Relaxed structures: P63/mmc PdTe(0001) on Pnma Pd3B(010)

7 cells of PdTe(0001) on 4 of Pd3B(010), with [1-540] along [100]; the film is strained by +1.6% and −0.8% in the plane and −0.2% along its normal. The learned potential PET-MAD placed the film on the substrate, for up to three pairs of terminations. DFT then relaxed up to 6 Å on each side of the interface, with the rest of the substrate held and the rest of the film rigid, and the same atoms of each slab alone.

The interface (32 B, 131 Pd and 35 Te atoms), relaxed in r2SCAN+rVV10:
198
Lattice="0 10.9473 0 -9.7034 -5.4737 0 0 0 40.96" pbc="T T F"
Pd -8.872 -3.783 6.65
Pd -8.124 -1.048 6.652
Pd -3.272 -1.048 6.652
Pd -8.872 1.691 6.65
Pd -4.02 1.691 6.65
Pd -8.124 4.426 6.652
Pd -3.272 4.426 6.652
Pd -4.02 7.165 6.65
Pd -6.482 -2.986 7.879
Pd -5.657 -0.249 7.884
Pd -0.805 -0.249 7.884
Pd -6.482 2.488 7.879
Pd -1.63 2.488 7.879
Pd -5.657 5.225 7.884
Pd -0.805 5.225 7.884
Pd -1.63 7.962 7.879
B -9.379 -2.15 7.959
B -4.527 -2.15 7.959
B -7.61 0.587 7.955
B -2.758 0.587 7.955
B -9.379 3.324 7.959
B -4.527 3.324 7.959
B -7.61 6.061 7.955
B -2.758 6.061 7.955
Pd -8.839 -3.727 9.324
Pd -8.146 -0.989 9.326
Pd -3.294 -0.989 9.326
Pd -8.839 1.747 9.324
Pd -3.987 1.747 9.324
Pd -8.146 4.485 9.326
Pd -3.294 4.485 9.326
Pd -3.987 7.22 9.324
Pd -5.717 -1.784 10.354
Pd -6.415 0.953 10.354
Pd -1.563 0.953 10.354
Pd -5.717 3.689 10.354
Pd -0.866 3.689 10.354
Pd -6.415 6.427 10.354
Pd -1.563 6.427 10.354
Pd -0.866 9.163 10.354
Pd -8.039 -2.529 11.723
B -6.963 -0.612 11.723
B -2.111 -0.612 11.723
Pd -8.941 0.208 11.723
Pd -4.09 0.208 11.723
B -5.167 2.125 11.723
B -0.315 2.125 11.723
Pd -8.039 2.945 11.723
Pd -3.188 2.945 11.723
B -6.963 4.862 11.723
B -2.111 4.862 11.723
Pd -8.941 5.682 11.723
Pd -4.09 5.682 11.723
B -5.167 7.599 11.723
B -0.315 7.599 11.723
Pd -3.188 8.418 11.723
Pd -5.698 -1.752 13.083
Pd -6.431 0.985 13.083
Pd -1.579 0.985 13.083
Pd -5.698 3.722 13.083
Pd -0.847 3.722 13.083
Pd -6.431 6.458 13.083
Pd -1.579 6.458 13.083
Pd -0.847 9.195 13.083
Pd -8.857 -3.722 14.167
Pd -8.124 -0.985 14.167
Pd -3.272 -0.985 14.167
Pd -8.857 1.752 14.167
Pd -4.005 1.752 14.167
Pd -8.124 4.489 14.167
Pd -3.272 4.489 14.167
Pd -4.005 7.226 14.167
Pd -6.516 -2.945 15.527
B -9.388 -2.125 15.527
B -4.537 -2.125 15.527
Pd -5.614 -0.208 15.527
Pd -0.762 -0.208 15.527
B -7.593 0.612 15.527
B -2.741 0.612 15.527
Pd -6.516 2.529 15.527
Pd -1.664 2.529 15.527
B -9.388 3.348 15.527
B -4.537 3.348 15.527
Pd -5.614 5.266 15.527
Pd -0.762 5.266 15.527
B -7.593 6.085 15.527
B -2.741 6.085 15.527
Pd -1.664 8.002 15.527
Pd -8.854 -3.728 16.884
Pd -8.124 -0.984 16.877
Pd -3.259 -0.986 16.867
Pd -8.848 1.765 16.886
Pd -4.007 1.768 16.882
Pd -8.103 4.479 16.872
Pd -3.301 4.495 16.894
Pd -4.011 7.221 16.885
Pd -5.685 -1.763 17.921
Pd -0.859 3.727 17.908
Pd -1.575 6.46 17.912
Pd -6.43 0.967 17.954
Pd -1.589 0.975 18.019
Pd -5.716 3.736 18.021
Pd -6.411 6.43 18.028
Pd -0.815 9.221 17.978
B -0.222 2.12 19.141
B -5.167 2.098 19.228
B -0.272 7.597 19.25
Pd -7.983 -2.563 19.305
B -6.976 -0.619 19.287
Pd -8.926 0.177 19.312
Pd -4.059 0.224 19.298
Pd -3.163 2.931 19.347
B -2.096 4.852 19.285
Pd -8.872 5.652 19.277
B -5.099 7.582 19.271
Pd -3.148 8.461 19.288
B -2.077 -0.575 19.391
Pd -8.008 2.889 19.375
Pd -4.079 5.679 19.373
B -6.902 4.839 19.479
Pd -5.633 -1.724 20.577
Pd -0.74 3.704 20.593
Pd -1.576 6.473 20.576
Pd -6.397 0.948 20.694
Pd -0.844 9.175 20.693
Pd -1.286 1.005 20.806
Pd -5.596 3.602 20.778
Pd -6.33 6.478 20.804
Pd -8.066 4.495 21.653
Pd -8.026 -1.19 21.839
Pd -9.005 1.533 21.816
Pd -3.067 4.556 21.782
Pd -3.878 7.443 21.755
Pd -3.304 -0.671 21.856
Te -3.494 1.993 22
Te -8.674 -3.864 22.231
Te -7.011 2.498 23.035
Te -0.603 4.879 23.11
Te -1.8 8.425 23.055
Te -5.707 -1.252 23.157
Te -4.945 5.606 23.254
Pd -0.403 10.633 23.397
Pd -2.665 0.941 24.203
Pd -7.28 4.886 24.416
Pd -8.543 -2.286 24.481
Pd -3.008 3.897 24.515
Pd -5.466 0.956 24.596
Pd -0.037 7.086 24.566
Pd -4.254 7.892 24.575
Te -1.139 2.363 25.849
Te -9.376 4.056 25.824
Te -7.929 0.063 25.923
Te -6.705 7.122 25.89
Te -3.755 -0.717 26.008
Te -5.173 3.208 26.019
Te -2.42 6.296 25.987
Pd -8.434 -2.319 27.352
Pd -1.503 0.027 27.352
Pd -5.662 0.809 27.352
Pd -2.89 3.937 27.352
Pd -7.048 4.719 27.352
Pd -0.117 7.065 27.352
Pd -4.276 7.847 27.352
Te -8.899 -4.671 28.776
Te -6.127 -1.543 28.776
Te -3.355 1.585 28.776
Te -7.513 2.367 28.776
Te -0.582 4.713 28.776
Te -4.741 5.494 28.776
Te -1.968 8.622 28.776
Pd -8.436 -2.316 30.192
Pd -1.505 0.03 30.192
Pd -5.664 0.812 30.192
Pd -2.891 3.939 30.192
Pd -7.05 4.721 30.192
Pd -0.119 7.067 30.192
Pd -4.277 7.849 30.192
Te -3.806 -0.75 31.646
Te -7.965 0.032 31.646
Te -1.034 2.378 31.646
Te -5.192 3.16 31.646
Te -9.351 3.942 31.646
Te -2.42 6.288 31.646
Te -6.579 7.07 31.646
Pd -8.432 -2.326 33.058
Pd -1.502 0.019 33.058
Pd -5.66 0.801 33.058
Pd -2.888 3.929 33.058
Pd -7.046 4.711 33.058
Pd -0.115 7.057 33.058
Pd -4.274 7.839 33.058
Te -8.905 -4.686 34.313
Te -6.133 -1.558 34.313
Te -3.361 1.57 34.313
Te -7.519 2.352 34.313
Te -0.588 4.697 34.313
Te -4.747 5.479 34.313
Te -1.975 8.607 34.313

The strained slab of P63/mmc PdTe(0001) alone (35 Pd and 35 Te atoms), relaxed in r2SCAN+rVV10:
70
Lattice="0 10.9473 0 -9.7034 -5.4737 0 0 0 26.88" pbc="T T F"
Te -0.136 8.448 7.374
Te -8.12 -1.222 7.814
Te -1.993 2.564 7.945
Te -3.743 -0.632 7.998
Pd -0.986 -0.022 8.042
Te -6.076 2.847 8.399
Te -8.146 -4.513 8.534
Te -3.37 5.973 8.51
Pd -8.153 1.255 8.552
Pd -2.247 8.324 8.829
Pd -0.76 4.755 8.909
Pd -5.938 -1.354 9.289
Pd -8.31 3.928 9.285
Pd -5.773 5.198 9.7
Pd -2.935 1.074 9.906
Pd -8.398 -2.382 10.272
Pd -3.023 3.971 10.268
Pd -5.787 1.118 10.36
Pd -0.377 7.095 10.378
Pd -4.347 7.68 10.375
Pd -0.085 0.519 10.56
Te -8.072 0.038 11.47
Te -3.982 -0.713 11.622
Te -1.211 2.475 11.716
Te -5.213 3.29 11.741
Te -6.576 7.056 11.721
Te -2.451 6.316 11.764
Te -9.323 3.849 11.86
Pd -8.454 -2.332 13.149
Pd -1.523 0.014 13.149
Pd -5.682 0.796 13.149
Pd -2.91 3.924 13.149
Pd -7.068 4.705 13.149
Pd -0.137 7.051 13.149
Pd -4.296 7.833 13.149
Te -8.919 -4.684 14.573
Te -6.147 -1.557 14.573
Te -3.375 1.571 14.573
Te -7.533 2.353 14.573
Te -0.602 4.699 14.573
Te -4.761 5.481 14.573
Te -1.988 8.609 14.573
Pd -8.456 -2.33 15.989
Pd -1.525 0.016 15.989
Pd -5.684 0.798 15.989
Pd -2.911 3.926 15.989
Pd -7.07 4.708 15.989
Pd -0.139 7.054 15.989
Pd -4.297 7.836 15.989
Te -3.826 -0.763 17.444
Te -7.985 0.019 17.444
Te -1.054 2.365 17.444
Te -5.212 3.147 17.444
Te -9.371 3.929 17.444
Te -2.44 6.274 17.444
Te -6.599 7.056 17.444
Pd -8.453 -2.34 18.856
Pd -1.522 0.006 18.856
Pd -5.68 0.788 18.856
Pd -2.908 3.916 18.856
Pd -7.066 4.698 18.856
Pd -0.135 7.043 18.856
Pd -4.294 7.825 18.856
Te -8.925 -4.699 20.11
Te -6.153 -1.572 20.11
Te -3.381 1.556 20.11
Te -7.539 2.338 20.11
Te -0.608 4.684 20.11
Te -4.767 5.466 20.11
Te -1.994 8.594 20.11

The interface (32 B, 131 Pd and 35 Te atoms), relaxed in r2SCAN+rVV10:
198
Lattice="0 10.9473 0 -9.7034 -5.4737 0 0 0 43.2" pbc="T T F"
Pd -8.872 -3.783 7.514
Pd -8.124 -1.048 7.515
Pd -3.272 -1.048 7.515
Pd -8.872 1.691 7.514
Pd -4.02 1.691 7.514
Pd -8.124 4.426 7.515
Pd -3.272 4.426 7.515
Pd -4.02 7.165 7.514
Pd -6.482 -2.986 8.742
Pd -5.657 -0.249 8.747
Pd -0.805 -0.249 8.747
Pd -6.482 2.488 8.742
Pd -1.63 2.488 8.742
Pd -5.657 5.225 8.747
Pd -0.805 5.225 8.747
Pd -1.63 7.962 8.742
B -9.379 -2.15 8.823
B -4.527 -2.15 8.823
B -7.61 0.587 8.818
B -2.758 0.587 8.818
B -9.379 3.324 8.823
B -4.527 3.324 8.823
B -7.61 6.061 8.818
B -2.758 6.061 8.818
Pd -8.839 -3.727 10.188
Pd -8.146 -0.989 10.189
Pd -3.294 -0.989 10.189
Pd -8.839 1.747 10.188
Pd -3.987 1.747 10.188
Pd -8.146 4.485 10.189
Pd -3.294 4.485 10.189
Pd -3.987 7.22 10.188
Pd -5.717 -1.784 11.218
Pd -6.415 0.953 11.218
Pd -1.563 0.953 11.218
Pd -5.717 3.689 11.218
Pd -0.866 3.689 11.218
Pd -6.415 6.427 11.218
Pd -1.563 6.427 11.218
Pd -0.866 9.163 11.218
Pd -8.039 -2.529 12.586
B -6.963 -0.612 12.586
B -2.111 -0.612 12.586
Pd -8.941 0.208 12.586
Pd -4.09 0.208 12.586
B -5.167 2.125 12.586
B -0.315 2.125 12.586
Pd -8.039 2.945 12.586
Pd -3.188 2.945 12.586
B -6.963 4.862 12.586
B -2.111 4.862 12.586
Pd -8.941 5.682 12.586
Pd -4.09 5.682 12.586
B -5.167 7.599 12.586
B -0.315 7.599 12.586
Pd -3.188 8.418 12.586
Pd -5.698 -1.752 13.946
Pd -6.431 0.985 13.946
Pd -1.579 0.985 13.946
Pd -5.698 3.722 13.946
Pd -0.847 3.722 13.946
Pd -6.431 6.458 13.946
Pd -1.579 6.458 13.946
Pd -0.847 9.195 13.946
Pd -8.857 -3.722 15.031
Pd -8.124 -0.985 15.031
Pd -3.272 -0.985 15.031
Pd -8.857 1.752 15.031
Pd -4.005 1.752 15.031
Pd -8.124 4.489 15.031
Pd -3.272 4.489 15.031
Pd -4.005 7.226 15.031
Pd -6.516 -2.945 16.391
B -9.388 -2.125 16.391
B -4.537 -2.125 16.391
Pd -5.614 -0.208 16.391
Pd -0.762 -0.208 16.391
B -7.593 0.612 16.391
B -2.741 0.612 16.391
Pd -6.516 2.529 16.391
Pd -1.664 2.529 16.391
B -9.388 3.348 16.391
B -4.537 3.348 16.391
Pd -5.614 5.266 16.391
Pd -0.762 5.266 16.391
B -7.593 6.085 16.391
B -2.741 6.085 16.391
Pd -1.664 8.002 16.391
Pd -8.841 -3.712 17.742
Pd -4.04 1.755 17.743
Pd -8.13 4.49 17.745
Pd -8.135 -0.979 17.753
Pd -3.288 -0.961 17.779
Pd -8.868 1.761 17.751
Pd -3.263 4.499 17.751
Pd -3.971 7.254 17.768
Pd -1.607 1.023 18.719
Pd -5.707 -1.766 18.834
Pd -6.481 0.973 18.844
Pd -5.692 3.725 18.807
Pd -0.838 3.706 18.837
Pd -6.404 6.456 18.765
Pd -1.574 6.451 18.853
Pd -0.849 9.193 18.859
B -2.336 -0.644 19.833
B -7.019 4.852 20.006
B -6.976 -0.659 20.149
B -0.321 2.049 20.107
B -2.127 4.797 20.065
B -5.124 7.581 20.106
B -0.311 7.567 20.138
Pd -8.061 -2.572 20.207
Pd -8.952 0.153 20.238
B -5.295 2.127 20.156
Pd -8.037 2.937 20.194
Pd -3.29 2.914 20.215
Pd -8.961 5.664 20.164
Pd -4.056 5.664 20.225
Pd -4.23 0.203 20.257
Pd -3.162 8.398 20.347
Pd -1.714 0.772 21.324
Pd -6.424 6.405 21.413
Pd -5.691 -1.794 21.574
Pd -6.659 0.96 21.643
Pd -0.935 3.516 21.565
Pd -5.735 3.694 21.56
Pd -1.584 6.325 21.616
Pd -0.613 9.101 21.62
Te -4.458 0.458 22.949
Te -9.133 -0.097 22.998
Te -3.56 4.428 22.962
Te -7.955 3.625 23.059
Te -2.486 8.343 23.236
Te -6.719 -3.197 23.566
Te -0.954 1.511 23.644
Pd -5.976 5.246 24.31
Pd -7.468 1.436 24.486
Pd -1.818 6.075 24.527
Pd -0.561 9.926 24.544
Pd -4.697 -1.695 24.563
Pd -8.916 -2.244 24.673
Pd -3.286 2.256 24.673
Te -5.629 2.967 25.836
Te -4.272 6.788 25.945
Te -6.975 -0.82 25.997
Te -0.082 7.63 25.991
Te -2.886 -0.211 26.104
Te -1.485 3.84 26.072
Te -8.393 5.989 26.122
Pd -8.904 -2.555 27.443
Pd -4.717 -1.768 27.424
Pd -7.493 1.422 27.421
Pd -6.103 5.268 27.375
Pd -1.972 6.135 27.43
Pd -0.566 9.977 27.433
Pd -3.397 2.153 27.456
Te -6.579 -3.292 28.844
Te -9.351 -0.164 28.844
Te -5.193 0.618 28.844
Te -1.034 1.4 28.844
Te -7.965 3.746 28.844
Te -3.806 4.528 28.844
Te -2.42 8.438 28.844
Pd -8.886 -2.517 30.268
Pd -4.728 -1.735 30.268
Pd -7.5 1.393 30.268
Pd -3.342 2.175 30.268
Pd -6.114 5.302 30.268
Pd -1.955 6.084 30.268
Pd -0.569 9.994 30.268
Te -7.032 -0.958 31.704
Te -2.873 -0.176 31.704
Te -5.646 2.952 31.704
Te -1.487 3.734 31.704
Te -8.418 6.08 31.704
Te -4.26 6.862 31.704
Te -0.101 7.644 31.704
Pd -8.928 -2.486 33.052
Pd -4.77 -1.704 33.052
Pd -7.542 1.424 33.052
Pd -3.384 2.206 33.052
Pd -6.156 5.334 33.052
Pd -1.998 6.116 33.052
Pd -0.611 10.025 33.052
Te -8.739 -0.364 34.837
Te -4.58 0.418 34.837
Te -0.422 1.2 34.837
Te -7.353 3.546 34.837
Te -3.194 4.328 34.837
Te -5.967 7.455 34.837
Te -1.808 8.237 34.837
Pd -8.233 -2.741 35.711
Pd -4.074 -1.959 35.711
Pd -6.847 1.169 35.711
Pd -2.688 1.951 35.711
Pd -9.619 4.297 35.711
Pd -5.46 5.079 35.711
Pd -1.302 5.861 35.711

The strained slab of P63/mmc PdTe(0001) alone (35 Pd and 35 Te atoms), relaxed in r2SCAN+rVV10:
70
Lattice="0 10.9473 0 -9.7034 -5.4737 0 0 0 25.6" pbc="T T F"
Te -6.585 -3.313 6.599
Te -9.359 -0.183 6.599
Te -5.2 0.598 6.601
Te -1.041 1.38 6.598
Te -7.972 3.727 6.598
Te -3.813 4.509 6.6
Te -2.427 8.417 6.599
Pd -8.886 -2.544 7.854
Pd -4.728 -1.763 7.855
Pd -7.501 1.366 7.855
Pd -3.342 2.148 7.855
Pd -6.115 5.275 7.856
Pd -1.955 6.058 7.856
Pd -0.57 9.968 7.855
Te -7.032 -0.989 9.266
Te -2.873 -0.206 9.267
Te -5.647 2.92 9.267
Te -1.487 3.703 9.266
Te -8.418 6.049 9.266
Te -4.259 6.83 9.267
Te -0.101 7.613 9.267
Pd -8.876 -2.547 10.722
Pd -4.718 -1.766 10.723
Pd -7.49 1.362 10.723
Pd -3.331 2.144 10.723
Pd -6.104 5.272 10.723
Pd -1.945 6.056 10.723
Pd -0.56 9.965 10.723
Te -6.566 -3.311 12.136
Te -9.339 -0.184 12.136
Te -5.18 0.598 12.136
Te -1.022 1.38 12.136
Te -7.953 3.726 12.136
Te -3.794 4.508 12.136
Te -2.408 8.418 12.136
Pd -8.874 -2.537 13.56
Pd -4.715 -1.755 13.56
Pd -7.488 1.373 13.56
Pd -3.329 2.155 13.56
Pd -6.101 5.283 13.56
Pd -1.943 6.065 13.56
Pd -0.557 9.975 13.56
Te -7.019 -0.977 14.996
Te -2.861 -0.195 14.996
Te -5.633 2.932 14.996
Te -1.475 3.714 14.996
Te -8.406 6.06 14.996
Te -4.247 6.842 14.996
Te -0.089 7.624 14.996
Pd -8.916 -2.505 16.344
Pd -4.757 -1.724 16.344
Pd -7.53 1.404 16.344
Pd -3.371 2.186 16.344
Pd -6.144 5.314 16.344
Pd -1.985 6.096 16.344
Pd -0.599 10.006 16.344
Te -8.726 -0.384 18.129
Te -4.568 0.398 18.129
Te -0.409 1.18 18.129
Te -7.34 3.526 18.129
Te -3.182 4.308 18.129
Te -5.954 7.436 18.129
Te -1.796 8.218 18.129
Pd -8.22 -2.761 19.002
Pd -4.062 -1.979 19.002
Pd -6.834 1.149 19.002
Pd -2.676 1.931 19.002
Pd -9.607 4.277 19.002
Pd -5.448 5.059 19.002
Pd -1.289 5.841 19.002
